Relaxed structures from a DFT study of these cases:
- MoO2Br2 adsorbed on a full inhibitor layer of aniline (bound by aniline + OH* → C6H6N* + H2O; 4.5 per nm²) on amorphous Al2O3 with 7.2 OH per nm²
- the reaction [C6H6N]* + MoO2Br2 → Br* + [C6H6N]MoO2Br at a full inhibitor layer of aniline (bound by aniline + OH* → C6H6N* + H2O; 4.5 per nm²) on amorphous Al2O3 with 7.2 OH per nm²
- the reaction O-H* + MoO2Br2 → O-MoO2Br* + HBr at a full inhibitor layer of aniline (bound by aniline + OH* → C6H6N* + H2O; 4.5 per nm²) on amorphous Al2O3 with 7.2 OH per nm²
- MoO2Br2 adsorbed on a full inhibitor layer of aniline (bound by aniline + OH* → C6H6N* + H2O; 4.5 per nm²), less one molecule per cell, on amorphous Al2O3 with 7.2 OH per nm²
- the reaction O-H* + MoO2Br2 → O-MoO2Br* + HBr at a full inhibitor layer of aniline (bound by aniline + OH* → C6H6N* + H2O; 4.5 per nm²), less one molecule per cell, on amorphous Al2O3 with 7.2 OH per nm²
- the reaction [C6H5N]H* + MoO2Br2 → [C6H5N]MoO2Br* + HBr at a full inhibitor layer of aniline (bound by aniline + OH* → C6H6N* + H2O; 4.5 per nm²), less one molecule per cell, on amorphous Al2O3 with 7.2 OH per nm²

They can include metastable forms and reference structures, such as a clean host or a free molecule. Learned potentials proposed many of the starting structures, and made any amorphous part.

A slab (Al36Br2C30H39MoN5O58), relaxed in r2SCAN+rVV10 with the first 52 atoms held:
171
Lattice="10.3634 0 0 -0.0736 10.699 0 0 0 32.5" pbc="T T F"
H 0.559 4.656 6
H 9.607 0.713 6.199
H 5.632 10.403 6.731
O 0.467 5.129 6.829
O 9.748 10.666 6.761
H 9.216 6.821 7.071
O 5.081 10.394 7.52
H 5.85 3.325 7.611
H 1.074 0.032 7.696
O 8.667 6.339 7.703
O 9.895 2.857 7.856
O 7.309 9.059 7.923
O 7.394 1.112 8.008
O 5.21 2.731 8.013
O 2.407 3.369 8.13
Al 9.449 4.684 8.081
Al 1.776 5.05 8.104
O 2.843 6.349 8.106
Al 8.641 10.293 8.097
O 1.708 0.529 8.281
Al 1.059 2.227 8.485
Al 5.694 1.061 8.626
O 7.882 4.029 8.639
O 9.609 8.793 8.656
Al 8.473 2.212 8.85
Al 5.698 9.097 8.78
Al 8.071 7.672 8.858
O 3.776 9.044 9.201
Al 3.864 3.176 9.336
O 0.419 4.942 9.326
O 9.387 0.712 9.424
Al 3.141 7.388 9.432
O 4.031 1.361 9.509
O 6.329 7.542 9.528
Al 2.936 10.63 9.5
O 5.972 10.427 9.972
Al 6.879 4.149 10.114
O 0.801 2.328 10.245
O 5.134 4.168 10.174
Al 10.305 8.272 10.16
O 1.593 7.613 10.329
O 9.011 7.104 10.36
O 7.605 2.534 10.503
O 2.728 4.054 10.619
Al 0.226 0.58 10.739
O 4.096 6.629 10.674
Al 0.954 4.024 10.781
O 1.936 10.629 10.955
O 7.274 5.504 11.122
Al 5.875 6.843 11.183
O 9.971 9.604 11.252
Al 4.009 4.947 11.604
Al 5.923 10.098 11.623
Al 8.896 5.955 11.702
O 10.026 4.55 11.919
Al 8.076 1.794 12.08
Al 1.984 7.226 12.088
O 6.407 8.448 12.211
O 9.769 1.254 12.286
O 4.411 10.513 12.441
O 6.912 0.551 12.55
O 2.496 5.62 12.638
O 5.242 5.97 12.612
O 0.252 7.379 12.643
O 4.529 3.585 12.703
Al 2.565 10.378 12.662
Al 10.099 9.101 12.902
O 2.736 8.518 13.029
O 7.732 3.172 13.145
O 2.35 1.401 13.222
O 8.577 5.91 13.523
O 0.894 10.17 13.592
Al 3.558 2.521 13.7
Al 6.06 3.404 13.651
Al 9.528 4.28 13.74
Al 0.428 1.125 13.913
Al 7.094 8.547 13.908
Al 5.399 0.236 13.953
O 8.844 8.558 13.989
O 0.21 2.892 14.225
O 5.204 1.934 14.31
Al 5.128 6.183 14.306
Al 2.253 5.337 14.409
H 1.104 3.248 14.462
O 0.51 5.404 14.509
Al 9.962 6.958 14.459
O 2.657 3.618 14.779
O 6.477 7.176 14.806
O 3.942 9.975 14.823
O 6.637 10.053 14.796
O 6.03 4.722 14.858
O 3.508 6.606 14.888
Al 2.857 8.36 14.896
O 9.278 0.953 15.116
Al 7.61 5.622 15.113
O 1.026 7.929 15.121
O 8.62 4.124 15.37
O 1.531 1.277 15.753
H 3.908 10.135 15.785
Al 7.941 0.069 15.901
H 6.711 2.141 16.011
Al 9.104 2.552 16.009
N 8.815 6.753 16.089
H 0.952 8.081 16.072
H 8.364 7.675 16.198
O 4.02 1.883 16.461
N 7.398 1.791 16.685
Mo 2.442 2.416 16.72
N 2.793 8.834 16.775
H 2.159 9.618 16.928
H 5.604 3.715 17.024
N 8.163 9.445 17.121
H 4.815 7.141 17.317
H 5.608 10.281 17.292
N 10.337 2.817 17.42
Br 2.497 4.843 17.389
H 9.103 9.178 17.384
C 9.067 6.384 17.461
H 10.33 3.815 17.63
H 0.747 7.072 17.593
H 7.068 5.623 17.722
H 0.027 0.18 17.779
C 6.881 2.261 17.96
C 5.933 3.284 17.963
C 3.133 8.298 18.005
C 10.255 6.676 18.124
C 8.017 5.844 18.207
C 4.205 7.407 18.174
C 7.327 9.381 18.247
C 6.035 9.915 18.223
C 10.188 2.126 18.648
C 10.248 0.733 18.701
Br 2.733 1.773 19.049
C 5.361 3.714 19.15
H 4.578 4.455 19.117
H 1.646 9.424 19.051
H 7.965 0.903 19.218
C 7.276 1.725 19.179
C 2.438 8.694 19.159
C 4.535 6.937 19.435
C 5.32 10.071 19.397
H 4.354 10.547 19.356
H 5.41 6.313 19.547
C 0.014 6.457 19.494
H 8.754 8.378 19.481
C 7.791 8.865 19.46
C 8.127 5.64 19.572
C 10.131 2.835 19.845
H 10.141 3.912 19.805
C 10.225 0.083 19.926
H 0.958 6.675 19.974
H 10.224 9.705 19.964
H 7.295 5.219 20.119
C 9.308 5.968 20.226
C 6.738 2.197 20.371
C 5.768 3.183 20.367
C 2.761 8.203 20.412
C 3.805 7.3 20.562
C 7.06 8.999 20.628
C 5.83 9.643 20.612
C 10.136 0.796 21.115
C 10.098 2.183 21.064
H 7.064 1.741 21.297
H 5.313 3.522 21.291
H 9.402 5.81 21.294
H 2.198 8.544 21.276
H 4.087 6.931 21.54
H 5.261 9.781 21.522
H 7.466 8.605 21.554
H 10.052 2.764 21.979
H 10.116 0.274 22.064

A slab (Al36BrC24H33N4O56), relaxed in r2SCAN+rVV10 with the first 52 atoms held:
154
Lattice="10.3634 0 0 -0.0736 10.699 0 0 0 32.5" pbc="T T F"
H 0.559 4.656 6
H 9.607 0.713 6.199
H 5.632 10.403 6.731
O 0.467 5.129 6.829
O 9.748 10.666 6.761
H 9.216 6.821 7.071
O 5.081 10.394 7.52
H 5.85 3.325 7.611
H 1.074 0.032 7.696
O 8.667 6.339 7.703
O 9.895 2.857 7.856
O 7.309 9.059 7.923
O 7.394 1.112 8.008
O 5.21 2.731 8.013
O 2.407 3.369 8.13
Al 9.449 4.684 8.081
Al 1.776 5.05 8.104
O 2.843 6.349 8.106
Al 8.641 10.293 8.097
O 1.708 0.529 8.281
Al 1.059 2.227 8.485
Al 5.694 1.061 8.626
O 7.882 4.029 8.639
O 9.609 8.793 8.656
Al 8.473 2.212 8.85
Al 5.698 9.097 8.78
Al 8.071 7.672 8.858
O 3.776 9.044 9.201
Al 3.864 3.176 9.336
O 0.419 4.942 9.326
O 9.387 0.712 9.424
Al 3.141 7.388 9.432
O 4.031 1.361 9.509
O 6.329 7.542 9.528
Al 2.936 10.63 9.5
O 5.972 10.427 9.972
Al 6.879 4.149 10.114
O 0.801 2.328 10.245
O 5.134 4.168 10.174
Al 10.305 8.272 10.16
O 1.593 7.613 10.329
O 9.011 7.104 10.36
O 7.605 2.534 10.503
O 2.728 4.054 10.619
Al 0.226 0.58 10.739
O 4.096 6.629 10.674
Al 0.954 4.024 10.781
O 1.936 10.629 10.955
O 7.274 5.504 11.122
Al 5.875 6.843 11.183
O 9.971 9.604 11.252
Al 4.009 4.947 11.604
Al 5.884 10.115 11.64
Al 8.885 5.923 11.719
O 10.087 4.573 11.953
Al 8.015 1.817 12.095
Al 2.016 7.201 12.071
O 9.727 1.276 12.216
O 6.396 8.469 12.207
O 4.403 10.557 12.546
O 6.88 0.544 12.588
O 5.288 5.94 12.593
Al 2.551 10.445 12.638
O 4.522 3.561 12.728
O 2.569 5.661 12.714
O 0.348 7.466 12.718
O 2.782 8.592 12.868
Al 10.133 9.147 12.896
O 7.596 3.106 13.171
O 2.312 1.434 13.261
O 8.688 5.959 13.53
O 0.925 10.219 13.576
Al 0.359 1.206 13.743
Al 3.523 2.547 13.736
Al 6.007 3.412 13.732
Al 9.811 4.39 13.843
Al 7.16 8.581 13.876
Al 5.437 0.285 14.014
O 8.906 8.629 14.005
O 0.235 2.871 14.322
Al 5.267 6.221 14.279
O 5.086 1.939 14.478
O 0.624 5.553 14.549
Al 10.048 7.072 14.501
Al 2.37 5.465 14.635
Al 2.931 8.39 14.61
O 2.647 3.687 14.736
H 1.709 3.333 14.848
O 3.697 6.804 14.777
O 6.622 7.189 14.755
O 6.639 10.036 14.818
O 6.091 4.76 14.893
O 9.369 0.848 14.986
O 3.841 9.898 15.018
Al 7.727 5.645 15.13
O 8.736 4.18 15.339
O 1.297 7.994 15.293
Al 8.011 0.102 15.843
H 6.834 2.259 15.83
Al 9.327 2.547 15.787
H 3.647 10.25 15.908
N 8.911 6.835 16.121
H 1.419 7.495 16.136
H 8.494 7.767 16.24
H 0.693 0.014 16.403
N 7.51 1.844 16.465
H 5.876 8.632 16.666
H 5.447 3.442 17.039
Br 2.504 5.556 17.146
C 1.324 0.416 17.188
N 0.108 2.551 17.219
N 8.283 9.669 17.214
H 2.365 9.284 17.387
C 9.405 6.54 17.45
H 0.256 8.308 17.542
C 1.098 1.722 17.685
H 0.15 3.444 17.7
H 8.209 4.772 17.75
C 6.161 8.556 17.706
H 9.173 9.841 17.671
C 2.264 10.316 17.724
C 7.068 2.222 17.773
C 5.983 3.091 17.915
C 10.283 7.426 18.073
C 7.391 9.083 18.124
C 8.937 5.451 18.178
H 4.396 7.466 18.241
C 5.327 7.896 18.601
C 3.174 0.071 18.736
C 1.951 2.157 18.726
H 8.594 1.125 18.812
C 7.739 1.779 18.912
H 1.806 3.159 19.119
H 3.883 10.139 19.138
C 2.956 1.357 19.231
C 5.588 3.524 19.174
H 4.752 4.209 19.252
C 0.346 7.218 19.376
C 9.374 5.231 19.48
C 7.731 8.954 19.479
H 1.034 7.925 19.828
H 8.676 9.359 19.826
C 5.685 7.757 19.935
H 3.59 1.737 20.023
H 8.991 4.374 20.021
C 10.266 6.109 20.083
C 7.316 2.19 20.169
C 6.249 3.071 20.309
C 6.893 8.298 20.366
H 5.037 7.231 20.626
H 7.84 1.826 21.046
H 0.237 5.936 21.099
H 5.938 3.401 21.293
H 7.193 8.204 21.403

A slab (Al36Br2C24H34MoN4O59), relaxed in r2SCAN+rVV10 with the first 52 atoms held:
160
Lattice="10.3634 0 0 -0.0736 10.699 0 0 0 32.5" pbc="T T F"
H 0.559 4.656 6
H 9.607 0.713 6.199
H 5.632 10.403 6.731
O 0.467 5.129 6.829
O 9.748 10.666 6.761
H 9.216 6.821 7.071
O 5.081 10.394 7.52
H 5.85 3.325 7.611
H 1.074 0.032 7.696
O 8.667 6.339 7.703
O 9.895 2.857 7.856
O 7.309 9.059 7.923
O 7.394 1.112 8.008
O 5.21 2.731 8.013
O 2.407 3.369 8.13
Al 9.449 4.684 8.081
Al 1.776 5.05 8.104
O 2.843 6.349 8.106
Al 8.641 10.293 8.097
O 1.708 0.529 8.281
Al 1.059 2.227 8.485
Al 5.694 1.061 8.626
O 7.882 4.029 8.639
O 9.609 8.793 8.656
Al 8.473 2.212 8.85
Al 5.698 9.097 8.78
Al 8.071 7.672 8.858
O 3.776 9.044 9.201
Al 3.864 3.176 9.336
O 0.419 4.942 9.326
O 9.387 0.712 9.424
Al 3.141 7.388 9.432
O 4.031 1.361 9.509
O 6.329 7.542 9.528
Al 2.936 10.63 9.5
O 5.972 10.427 9.972
Al 6.879 4.149 10.114
O 0.801 2.328 10.245
O 5.134 4.168 10.174
Al 10.305 8.272 10.16
O 1.593 7.613 10.329
O 9.011 7.104 10.36
O 7.605 2.534 10.503
O 2.728 4.054 10.619
Al 0.226 0.58 10.739
O 4.096 6.629 10.674
Al 0.954 4.024 10.781
O 1.936 10.629 10.955
O 7.274 5.504 11.122
Al 5.875 6.843 11.183
O 9.971 9.604 11.252
Al 4.009 4.947 11.604
Al 5.881 10.111 11.641
Al 8.887 5.925 11.714
O 10.04 4.526 11.936
Al 8.017 1.806 12.088
Al 2.016 7.276 12.07
O 9.733 1.302 12.22
O 6.37 8.446 12.216
O 4.384 10.547 12.499
O 6.873 0.55 12.581
O 2.508 5.659 12.573
O 5.249 5.967 12.622
O 0.289 7.437 12.614
Al 2.545 10.394 12.686
O 4.504 3.575 12.768
Al 10.104 9.139 12.895
O 2.748 8.542 13.059
O 7.649 3.108 13.196
O 2.312 1.422 13.329
O 8.609 5.919 13.529
O 0.884 10.231 13.548
Al 6.024 3.371 13.744
Al 0.355 1.207 13.755
Al 3.526 2.539 13.786
Al 9.657 4.305 13.813
Al 7.098 8.492 13.896
O 8.846 8.57 13.944
Al 5.389 0.214 14.026
Al 2.27 5.412 14.316
Al 5.182 6.155 14.327
Al 9.987 7.002 14.328
O 0.2 2.857 14.415
O 0.556 5.48 14.414
O 5.101 1.908 14.474
O 2.614 3.724 14.774
O 6.653 9.982 14.802
H 1.667 3.36 14.866
O 6.032 4.7 14.909
O 3.535 6.573 14.867
O 6.541 7.139 14.865
Al 2.872 8.322 14.941
O 3.972 9.922 14.914
O 9.386 0.822 14.998
O 1.036 7.96 15.123
Al 7.62 5.602 15.307
O 8.684 4.163 15.382
Al 9.236 2.502 15.823
Al 8.006 10.651 15.793
H 6.694 1.948 15.897
O 9.038 6.791 15.948
H 4.058 9.919 15.89
H 0.942 7.971 16.093
H 1.822 1.636 16.196
H 8.755 7.727 16.289
N 7.446 1.625 16.504
N 2.943 8.617 16.831
O 0.939 5.16 16.96
N 8.603 9.33 16.953
H 4.507 6.441 17.133
H 2.408 9.444 17.091
H 9.602 9.443 17.115
H 5.168 2.845 17.187
H 3.816 0.682 17.273
C 1.836 1.494 17.272
H 5.993 8.997 17.384
N 10.03 2.569 17.472
C 6.966 1.86 17.836
Mo 10.039 5.933 17.754
C 2.953 0.94 17.877
Br 7.448 5.452 17.919
O 0.222 7.529 17.895
C 0.747 1.946 18.043
C 5.756 2.518 18.04
C 3.962 6.737 18.019
C 3.118 7.854 17.977
H 9.369 2.837 18.195
C 7.974 9.151 18.216
C 6.587 9.018 18.295
H 8.628 0.909 18.811
C 7.706 1.454 18.947
H 4.867 5.225 19.211
C 4.164 6.046 19.203
C 2.475 8.222 19.178
H 1.833 9.094 19.177
C 3.016 0.755 19.253
C 5.296 2.759 19.329
C 0.822 1.745 19.437
C 8.722 9.126 19.4
H 9.796 9.257 19.355
H 4.331 3.229 19.463
C 5.966 8.886 19.529
H 4.891 8.787 19.575
H 3.896 0.321 19.707
C 1.931 1.158 20.023
Br 10.209 5.186 20.041
H -0.006 2.075 20.054
C 7.255 1.723 20.231
C 6.05 2.384 20.431
C 3.522 6.415 20.379
C 2.673 7.515 20.353
C 8.096 8.965 20.626
C 6.713 8.851 20.699
H 1.951 1.021 21.099
H 7.846 1.39 21.076
H 3.691 5.863 21.295
H 2.159 7.833 21.254
H 5.689 2.581 21.433
H 8.697 8.94 21.528
H 6.218 8.732 21.655

A slab (Al36Br2C24H34MoN4O59), relaxed in r2SCAN+rVV10 with the first 52 atoms held:
160
Lattice="10.3634 0 0 -0.0736 10.699 0 0 0 32.5" pbc="T T F"
H 0.559 4.656 6
H 9.607 0.713 6.199
H 5.632 10.403 6.731
O 0.467 5.129 6.829
O 9.748 10.666 6.761
H 9.216 6.821 7.071
O 5.081 10.394 7.52
H 5.85 3.325 7.611
H 1.074 0.032 7.696
O 8.667 6.339 7.703
O 9.895 2.857 7.856
O 7.309 9.059 7.923
O 7.394 1.112 8.008
O 5.21 2.731 8.013
O 2.407 3.369 8.13
Al 9.449 4.684 8.081
Al 1.776 5.05 8.104
O 2.843 6.349 8.106
Al 8.641 10.293 8.097
O 1.708 0.529 8.281
Al 1.059 2.227 8.485
Al 5.694 1.061 8.626
O 7.882 4.029 8.639
O 9.609 8.793 8.656
Al 8.473 2.212 8.85
Al 5.698 9.097 8.78
Al 8.071 7.672 8.858
O 3.776 9.044 9.201
Al 3.864 3.176 9.336
O 0.419 4.942 9.326
O 9.387 0.712 9.424
Al 3.141 7.388 9.432
O 4.031 1.361 9.509
O 6.329 7.542 9.528
Al 2.936 10.63 9.5
O 5.972 10.427 9.972
Al 6.879 4.149 10.114
O 0.801 2.328 10.245
O 5.134 4.168 10.174
Al 10.305 8.272 10.16
O 1.593 7.613 10.329
O 9.011 7.104 10.36
O 7.605 2.534 10.503
O 2.728 4.054 10.619
Al 0.226 0.58 10.739
O 4.096 6.629 10.674
Al 0.954 4.024 10.781
O 1.936 10.629 10.955
O 7.274 5.504 11.122
Al 5.875 6.843 11.183
O 9.971 9.604 11.252
Al 4.009 4.947 11.604
Al 5.87 10.11 11.634
Al 8.894 5.911 11.705
O 10.073 4.54 11.963
Al 7.993 1.815 12.096
Al 2.005 7.279 12.07
O 9.708 1.295 12.223
O 6.369 8.455 12.204
O 4.378 10.539 12.494
O 6.844 0.562 12.575
O 2.49 5.658 12.565
O 5.249 5.959 12.607
O 0.31 7.442 12.674
Al 2.539 10.424 12.713
O 4.46 3.602 12.803
Al 10.102 9.141 12.893
O 2.738 8.548 13.057
O 7.591 3.13 13.164
O 2.297 1.436 13.33
O 8.637 5.912 13.509
O 0.861 10.239 13.584
Al 0.269 1.202 13.791
Al 3.496 2.548 13.821
Al 5.994 3.392 13.751
Al 9.708 4.324 13.86
Al 7.107 8.551 13.882
O 8.847 8.578 13.932
Al 5.389 0.252 14.003
Al 2.273 5.407 14.295
Al 5.182 6.185 14.302
O 0.211 2.863 14.421
Al 9.967 7.035 14.419
O 5.085 1.928 14.48
O 0.573 5.513 14.538
O 2.6 3.734 14.828
O 3.534 6.599 14.823
O 6.524 7.18 14.799
O 6.631 10.019 14.786
H 1.649 3.358 14.91
O 6.048 4.749 14.903
Al 2.877 8.347 14.893
O 3.8 10.014 14.895
O 9.271 0.872 15.026
Al 7.677 5.657 15.122
O 1.061 7.999 15.241
O 8.645 4.165 15.374
H 3.627 10.505 15.737
H 6.795 2.094 15.895
Al 9.235 2.54 15.895
O 8.91 6.771 15.921
Al 7.885 10.692 15.95
H 0.954 7.781 16.18
H 8.7 7.669 16.306
N 7.459 1.751 16.589
H 9.814 9.648 16.562
H 3.522 5.715 16.896
N 3.091 8.425 16.9
N 8.875 9.397 16.873
H 5.798 3.795 17.015
H 2.547 9.274 17.102
H 0.796 1.894 17.319
N 0.001 2.525 17.35
O 6.075 9.955 17.336
Br 3.329 0.671 17.735
C 2.862 6.06 17.676
C 6.892 2.144 17.85
C 2.563 7.424 17.8
O 5.375 7.421 17.801
C 6.051 3.255 17.921
H 8.761 4.516 18.033
Mo 4.838 9.008 18.01
H 7.589 7.525 18.276
C 8.923 9.204 18.282
H 2.586 4.108 18.496
H 0.002 0.115 18.635
C 10.144 2.983 18.635
C 2.362 5.164 18.602
C 9.222 4.018 18.878
C 1.786 7.863 18.876
C 8.171 8.2 18.89
H 7.856 0.599 18.983
C 7.2 1.456 19.017
H 1.579 8.92 18.989
C 5.545 3.675 19.144
C 9.713 10.022 19.097
H 4.914 4.555 19.185
H 1.216 1.69 19.594
C 1.595 5.607 19.675
C 0.444 2.437 19.751
C 1.306 6.956 19.809
C 6.68 1.87 20.235
C 8.894 4.394 20.168
C 5.851 2.982 20.308
H 8.155 5.171 20.313
C 8.149 8.07 20.273
H 1.223 4.899 20.4
Br 4.798 9.334 20.393
C 9.71 9.876 20.476
H 0.701 7.311 20.633
H 7.525 7.308 20.724
C 0.11 2.825 21.041
H 6.943 1.32 21.131
C 8.91 8.91 21.076
H -0.054 10.546 21.081
H 5.455 3.311 21.261
C 9.497 3.79 21.268
H 0.627 2.371 21.88
H 8.883 8.811 22.154
H 9.227 4.078 22.276

A slab (Al36Br2C24H34MoN4O59), relaxed in r2SCAN+rVV10 with the first 52 atoms held:
160
Lattice="10.3634 0 0 -0.0736 10.699 0 0 0 32.5" pbc="T T F"
H 0.559 4.656 6
H 9.607 0.713 6.199
H 5.632 10.403 6.731
O 0.467 5.129 6.829
O 9.748 10.666 6.761
H 9.216 6.821 7.071
O 5.081 10.394 7.52
H 5.85 3.325 7.611
H 1.074 0.032 7.696
O 8.667 6.339 7.703
O 9.895 2.857 7.856
O 7.309 9.059 7.923
O 7.394 1.112 8.008
O 5.21 2.731 8.013
O 2.407 3.369 8.13
Al 9.449 4.684 8.081
Al 1.776 5.05 8.104
O 2.843 6.349 8.106
Al 8.641 10.293 8.097
O 1.708 0.529 8.281
Al 1.059 2.227 8.485
Al 5.694 1.061 8.626
O 7.882 4.029 8.639
O 9.609 8.793 8.656
Al 8.473 2.212 8.85
Al 5.698 9.097 8.78
Al 8.071 7.672 8.858
O 3.776 9.044 9.201
Al 3.864 3.176 9.336
O 0.419 4.942 9.326
O 9.387 0.712 9.424
Al 3.141 7.388 9.432
O 4.031 1.361 9.509
O 6.329 7.542 9.528
Al 2.936 10.63 9.5
O 5.972 10.427 9.972
Al 6.879 4.149 10.114
O 0.801 2.328 10.245
O 5.134 4.168 10.174
Al 10.305 8.272 10.16
O 1.593 7.613 10.329
O 9.011 7.104 10.36
O 7.605 2.534 10.503
O 2.728 4.054 10.619
Al 0.226 0.58 10.739
O 4.096 6.629 10.674
Al 0.954 4.024 10.781
O 1.936 10.629 10.955
O 7.274 5.504 11.122
Al 5.875 6.843 11.183
O 9.971 9.604 11.252
Al 4.009 4.947 11.604
Al 5.873 10.113 11.643
Al 8.891 5.921 11.7
O 10.048 4.525 11.936
Al 8.015 1.799 12.086
Al 2.004 7.272 12.085
O 9.736 1.3 12.232
O 6.361 8.452 12.215
O 4.381 10.548 12.515
O 6.879 0.539 12.585
O 2.501 5.658 12.584
O 5.244 5.958 12.616
O 0.284 7.439 12.642
O 4.531 3.556 12.735
Al 2.538 10.38 12.692
Al 10.097 9.139 12.892
O 2.735 8.538 13.082
O 7.642 3.104 13.181
O 2.309 1.405 13.319
O 8.601 5.911 13.491
O 0.875 10.222 13.567
Al 3.54 2.521 13.734
Al 6.027 3.37 13.742
Al 0.364 1.208 13.769
Al 9.676 4.309 13.803
Al 7.09 8.522 13.899
O 8.833 8.599 13.934
Al 5.388 0.212 14.047
Al 2.252 5.407 14.339
Al 5.157 6.157 14.318
O 0.23 2.873 14.424
O 0.536 5.493 14.441
Al 9.963 7.023 14.382
O 5.102 1.911 14.475
H 1.654 3.346 14.749
O 2.618 3.705 14.678
O 6.504 7.156 14.822
O 6.667 10.009 14.833
O 6.048 4.716 14.902
O 3.521 6.566 14.873
O 3.977 9.909 14.936
O 9.419 0.869 15.05
Al 2.865 8.312 14.972
Al 7.658 5.634 15.132
O 1.028 7.948 15.203
O 8.657 4.154 15.343
Al 8.037 10.668 15.819
H 6.762 2.009 15.92
Al 9.249 2.552 15.852
O 8.916 6.749 15.866
H 4.067 9.892 15.913
H 1.902 2.09 16.224
H 0.957 7.796 16.164
H 8.693 7.578 16.348
N 7.489 1.654 16.541
O 1.479 4.801 16.879
N 3.007 8.555 16.869
H 4.832 6.573 16.975
N 8.705 9.408 16.977
H 9.719 9.451 17.03
H 3.843 0.893 17.125
C 1.865 1.695 17.227
H 5.25 2.965 17.222
H 2.413 9.315 17.195
N 10.072 2.799 17.556
H 6.132 9.109 17.558
C 2.96 1.018 17.741
C 6.98 1.859 17.865
C 4.312 6.761 17.905
C 0.753 1.968 18.028
Mo 0.311 5.19 18.048
O 0.338 6.88 17.983
C 3.343 7.774 17.965
C 5.794 2.559 18.072
H 9.309 2.754 18.234
C 8.173 9.117 18.246
Br 8.166 5.155 18.428
C 6.791 9.022 18.42
H 8.582 0.797 18.822
H 5.446 5.293 18.949
C 7.68 1.376 18.969
C 4.672 6.043 19.034
C 2.966 0.56 19.052
C 2.747 8.006 19.222
H 10.077 9.021 19.234
C 0.747 1.467 19.337
H 1.978 8.765 19.298
C 5.308 2.748 19.359
C 9.003 8.956 19.361
H 3.835 0.054 19.451
H 4.369 3.271 19.498
C 6.256 8.819 19.682
C 1.838 0.771 19.837
H 5.182 8.757 19.797
H 10.264 1.673 19.981
Br 1.125 4.67 20.226
C 7.204 1.588 20.254
C 4.096 6.303 20.27
C 3.126 7.299 20.351
C 6.012 2.272 20.457
C 8.46 8.728 20.616
C 7.082 8.672 20.789
H 1.813 0.409 20.858
H 7.758 1.187 21.095
H 4.402 5.748 21.148
H 2.649 7.521 21.299
H 5.63 2.425 21.459
H 9.123 8.596 21.465
H 6.654 8.499 21.769
